Relaxed crystal structures

PrCuSe2 (P21/c), relaxed in r2SCANh:
{"group": "P2_1/c", "cell": {"a": 6.808, "b": 7.527, "c": 7.202, "beta": 97.18}, "sites": [["Pr", "4e", 0.1925, 0.048, 0.3009], ["Cu", "4e", 0.4283, 0.6578, 0.4496], ["Se", "4e", 0.0841, 0.7242, 0.4979], ["Se", "4e", 0.4076, 0.1134, 0.7226]]}

LaCuS2 (P21/c), relaxed in r2SCANh:
{"group": "P2_1/c", "cell": {"a": 6.634, "b": 7.306, "c": 6.925, "beta": 98.3}, "sites": [["La", "4e", 0.1906, 0.0534, 0.3016], ["Cu", "4e", 0.4225, 0.66, 0.446], ["S", "4e", 0.0901, 0.7265, 0.4987], ["S", "4e", 0.4159, 0.1167, 0.7252]]}

K2CuNbS4 (Fddd), relaxed in r2SCANh:
{"group": "Fddd", "origin": 1, "cell": {"a": 5.513, "b": 13.247, "c": 23.216}, "sites": [["Nb", "8a", 0, 0, 0], ["Cu", "8b", 0, 0, 0.5], ["K", "16g", 0, 0, 0.3224], ["S", "32h", 0.2463, 0.1002, 0.0548]]}
